Relaxed surfaces of NaInS2 (R-3m)

Miller indices refer to the conventional cell with roughly a = 3.8 Å, c = 19.9 Å. A slab's termination, or an adsorbate's site, needn't be the most stable one. Unless it was free, the lattice is the bulk crystal's, which may come from another functional.

A (0001) slab (4 In, 4 Na and 8 S atoms), relaxed in r2SCAN:
16
Lattice="3.8218 0 0 0 6.6196 0 0 0 28.0906" pbc="T T F"
Na 0 0.014 7.868
S 0 2.236 9.279
S 1.911 5.492 9.254
In 1.911 1.13 10.703
In 0 4.391 10.754
S 1.911 3.318 12.21
S 0 6.61 12.173
Na 1.911 5.534 14.039
Na 0 2.189 14.052
S 1.911 1.113 15.918
S 0 4.405 15.881
In 1.911 3.331 17.337
In 0 6.593 17.388
S 0 2.231 18.836
S 1.911 5.487 18.812
Na 1.911 1.089 20.222

A (10-14) slab (8 In, 8 Na and 16 S atoms), relaxed in r2SCAN with the first 8 atoms held:
32
Lattice="3.8218 0 0 0 7.9689 0 0 0 34.3305" pbc="T T F"
S 1.911 2.157 15.678
Na 0 0 15.787
In 0 3.984 15.787
S 1.911 5.812 15.897
S 0 3.99 18.434
Na 1.911 1.833 18.543
In 1.911 5.817 18.543
S 0 7.645 18.653
S 0 4.652 7.316
Na 1.911 2.439 7.448
S 0 0.197 7.607
In 1.911 6.306 7.75
Na 0 4.285 10.221
In 0 0.331 10.254
S 1.911 2.142 10.345
S 1.911 6.445 10.292
S 0 0.345 12.912
In 1.911 2.159 13.024
S 0 3.981 13.133
Na 1.911 6.136 13.074
S 1.911 5.821 21.197
Na 0 3.666 21.256
In 0 7.643 21.307
S 1.911 1.488 21.418
S 0 3.357 24.038
S 0 7.66 23.985
In 1.911 1.502 24.077
Na 1.911 5.517 24.11
In 0 3.496 26.581
S 1.911 1.636 26.724
Na 0 7.362 26.883
S 1.911 5.15 27.015
